Relaxed crystal structures

La2SnTe4 (I-42d), relaxed in r2SCAN+rVV10:
{"group": "I-42d", "cell": {"a": 9.644, "c": 9.72}, "sites": [["Sn", "4a", 0, 0, 0], ["La", "8d", 0.3696, 0.25, 0.125], ["Te", "16e", 0.0733, 0.178, 0.3025]]}

Tl2Sn2Te3 (I213), relaxed in r2SCAN+rVV10:
{"group": "I2_13", "cell": {"a": 9.796}, "sites": [["Tl", "8a", 0.0811, 0.0811, 0.0811], ["Sn", "8a", 0.3392, 0.3392, 0.3392], ["Te", "12b", 0.4101, 0, 0.25]]}

Tl2SnTe2 (Cm), no spin, relaxed in r2SCAN+rVV10:
{"group": "Cm", "cell": {"a": 12.317, "b": 12.479, "c": 9.029, "beta": 134.37}, "sites": [["Sn", "2a", 0.265, 0, 0.25], ["Tl", "2a", 0.0154, 0, 0.3641], ["Tl", "2a", 0.6989, 0, 0.6704], ["Tl", "4b", 0.175, 0.3628, 0.3213], ["Tl", "4b", 0.8448, 0.3528, 0.6557], ["Sn", "4b", 0.2529, 0.2433, 0.002], ["Te", "4b", 0.4864, 0.24, 0.4616], ["Te", "2a", 0.3143, 0, -0.0202], ["Te", "2a", 0.658, 0, -0.0181], ["Te", "4b", 0.0128, 0.1658, -0.0008]]}

La2ThSnTe3 (Cc), relaxed in r2SCAN+rVV10:
{"group": "Cc", "cell": {"a": 9.617, "b": 13.529, "c": 8.289, "beta": 125.15}, "sites": [["La", "4a", 0, 0.066, 0], ["La", "4a", 0.1244, 0.3099, 0.7639], ["Th", "4a", 0.4409, 0.13, 0.6213], ["Sn", "4a", 0.2798, 0.25, 0.2249], ["Te", "4a", 0.0206, 0.1758, 0.3816], ["Te", "4a", 0.1848, 0.4986, 0.5296], ["Te", "4a", 0.2704, 0.074, 0.8815]]}

Tl2SnTe2 (Cm), no spin, relaxed in r2SCAN+rVV10:
{"group": "Cm", "cell": {"a": 12.513, "b": 12.27, "c": 8.849, "beta": 132.87}, "sites": [["Sn", "2a", 0.4, 0, 0.39], ["Tl", "2a", 0.1075, 0, 0.4141], ["Tl", "2a", 1.0791, 0, 0.7745], ["Tl", "4b", 0.2566, 0.3618, 0.4369], ["Tl", "4b", 0.9469, 0.3537, 0.7721], ["Sn", "4b", 0.3313, 0.2656, 0.0557], ["Te", "4b", 0.5995, 0.2422, 0.6002], ["Te", "2a", 0.4365, 0, 0.1034], ["Te", "2a", 0.7621, 0, 0.0933], ["Te", "4b", 0.1401, 0.1663, 0.1213]]}

Tl2SnTe2 (Cm), relaxed in r2SCAN+rVV10:
{"group": "Cm", "cell": {"a": 12.317, "b": 12.479, "c": 9.03, "beta": 134.37}, "sites": [["Sn", "2a", 0.265, 0, 0.25], ["Tl", "2a", 0.0155, 0, 0.3644], ["Tl", "2a", 0.6991, 0, 0.6706], ["Tl", "4b", 0.1751, 0.3628, 0.3213], ["Tl", "4b", 0.845, 0.3528, 0.6558], ["Sn", "4b", 0.253, 0.2433, 0.0021], ["Te", "4b", 0.4865, 0.2399, 0.4616], ["Te", "2a", 0.3143, 0, -0.0202], ["Te", "2a", 0.658, 0, -0.018], ["Te", "4b", 0.0128, 0.1659, -0.0008]]}

SrThSnTe4 (I212121), relaxed in r2SCAN+rVV10:
{"group": "I2_12_12_1", "cell": {"a": 9.71, "b": 9.706, "c": 9.713}, "sites": [["Sr", "4a", 0.3709, 0, 0.25], ["Th", "4b", 0.25, 0.3896, 0], ["Sn", "4c", 0, 0.25, 0.3303], ["Te", "8d", 0.0686, 0.0762, 0.0708], ["Te", "8d", 0.3142, 0.3269, 0.3171]]}

Tl2SnTe2 (P1), no spin, relaxed in r2SCAN+rVV10:
{"group": "P1", "cell": {"a": 8.761, "b": 8.841, "c": 9.008, "alpha": 119.73, "beta": 118.81, "gamma": 91.29}, "sites": [["Sn", "1a", 0.253, 0.277, 0.25], ["Tl", "1a", 0.0131, -0.0093, 0.3466], ["Tl", "1a", 0.7122, 0.6815, 0.6659], ["Tl", "1a", 0.8131, 0.5056, 0.3071], ["Tl", "1a", 0.5402, 0.7805, 0.3052], ["Tl", "1a", 0.4857, 0.1689, 0.6195], ["Tl", "1a", 0.1962, 0.4691, 0.6638], ["Sn", "1a", 0.9954, 0.4759, -0.0214], ["Sn", "1a", 0.4864, -0.0093, -0.0109], ["Te", "1a", 0.2489, 0.6867, 0.4429], ["Te", "1a", 0.7372, 0.218, 0.4502], ["Te", "1a", 0.3223, 0.2822, 0.9678], ["Te", "1a", 0.6694, 0.6198, 0.966], ["Te", "1a", 0.8428, 0.15, 0.9767], ["Te", "1a", 0.1826, 0.8252, 0.9988]]}

Tl2SnTe2 (R-3m), relaxed in r2SCAN+rVV10:
{"group": "R-3m", "cell": {"a": 4.609, "c": 27.212}, "sites": [["Sn", "3a", 0, 0, 0], ["Te", "6c", 0, 0, 0.3971], ["Tl", "6c", 0, 0, 0.2049]]}

Tl2SnTe2 (P-3m1), relaxed in r2SCAN+rVV10:
{"group": "P-3m1", "cell": {"a": 4.512, "c": 9.741}, "sites": [["Sn", "1a", 0, 0, 0], ["Te", "2d", "1/3", "2/3", 0.1832], ["Tl", "2d", "2/3", "1/3", 0.3735]]}

Tl2SnTe2 (P-1), no spin, relaxed in r2SCAN+rVV10:
{"group": "P-1", "cell": {"a": 8.788, "b": 8.837, "c": 8.896, "alpha": 119.71, "beta": 118.69, "gamma": 90.7}, "sites": [["Tl", "2i", 0.0151, 0.2217, 0.6751], ["Tl", "2i", 0.3209, 0.5366, 0.3123], ["Tl", "2i", 0.4574, 0.0095, 0.6756], ["Sn", "1a", 0, 0, 0], ["Sn", "2i", 0.2517, 0.6505, 0.7028], ["Te", "2i", 0.1573, 0.6688, 0.9859], ["Te", "2i", 0.2495, 0.2634, 0.5007], ["Te", "2i", 0.3379, 0.1588, 0.0062]]}

Tl2SnTe2 (P1), relaxed in r2SCAN+rVV10:
{"group": "P1", "cell": {"a": 8.834, "b": 8.818, "c": 8.936, "alpha": 119.83, "beta": 118.55, "gamma": 90.54}, "sites": [["Sn", "1a", 0.245, 0.35, 0.286], ["Sn", "1a", 0.0028, 0.5106, 0.9404], ["Sn", "1a", 0.4641, 0.9577, 0.9453], ["Tl", "1a", 0.0084, 0.0494, 0.312], ["Tl", "1a", 0.98, 0.9932, 0.6541], ["Tl", "1a", 0.6917, 0.7038, 0.6652], ["Tl", "1a", 0.815, 0.5199, 0.3193], ["Tl", "1a", 0.5112, 0.833, 0.3211], ["Tl", "1a", 0.4819, 0.2502, 0.6562], ["Te", "1a", 0.2433, 0.7428, 0.48], ["Te", "1a", 0.748, 0.2677, 0.4854], ["Te", "1a", 0.3236, 0.363, 0.0094], ["Te", "1a", 0.6555, 0.6917, 0.9961], ["Te", "1a", 0.8439, 0.1841, 0.979], ["Te", "1a", 0.1669, 0.8488, 0.9807]]}
